Relaxed point defects in CaPtAs (I41md)

Each is one defect in a periodic cell, named by the atoms that it adds and removes. Nearby atoms may have rearranged, and its site needn't be the most stable one. Unless it was free, the lattice is the bulk crystal's, which may come from another functional.

One Ca vacancy (As18Ca17Pt18), relaxed in r2SCAN:
53
Lattice="6.207 6.207 7.4531 6.207 -6.207 7.4531 24.828 0 14.9062" pbc="T T T"
Ca 4.146 -2.066 3.735
Ca 4.146 2.068 3.735
Pt 6.208 0.001 4.981
As 8.287 0.001 6.262
Ca 10.348 -2.068 7.465
Ca 10.348 2.07 7.465
Pt 8.299 -4.123 8.699
Pt 8.287 0.001 8.698
Pt 12.415 0.001 8.686
Pt 8.299 4.125 8.699
As 12.415 -2.063 10.002
As 12.415 2.065 10.002
Ca 14.476 -4.139 11.188
Ca 10.355 0.001 11.212
Ca 14.475 0.001 11.212
Ca 18.622 0.001 11.2
Ca 14.476 4.141 11.188
Pt 12.415 -2.079 12.429
Pt 16.536 -2.08 12.437
Pt 12.415 2.081 12.429
Pt 16.536 2.082 12.437
As 18.622 -2.074 13.713
As 14.466 -2.034 13.737
As 14.466 2.036 13.737
As 18.622 2.076 13.713
Ca 20.689 -4.137 14.919
Ca 16.545 0.001 14.92
Ca 20.699 0.001 14.92
Ca 20.689 4.139 14.919
Pt 18.622 -2.072 16.146
Pt 18.622 2.074 16.146
Pt 22.737 -2.082 16.152
Pt 22.737 2.084 16.152
As 18.622 0.001 17.449
As 22.752 0.001 17.411
As 26.906 0.001 17.411
As 22.767 -4.141 17.454
As 22.767 4.143 17.454
Ca 24.829 -2.059 18.612
Ca 24.829 2.061 18.612
Pt 22.758 0.001 19.838
Pt 26.899 0.001 19.838
Pt 26.915 -4.125 19.89
Pt 26.915 4.127 19.89
As 28.985 -4.171 21.191
As 24.829 0.001 21.16
As 28.957 0.001 21.168
As 28.985 4.173 21.191
Ca 31.036 -2.084 22.374
Ca 31.036 2.086 22.374
Pt 28.956 0.001 23.604
As 33.098 -2.064 24.907
As 33.098 2.066 24.907
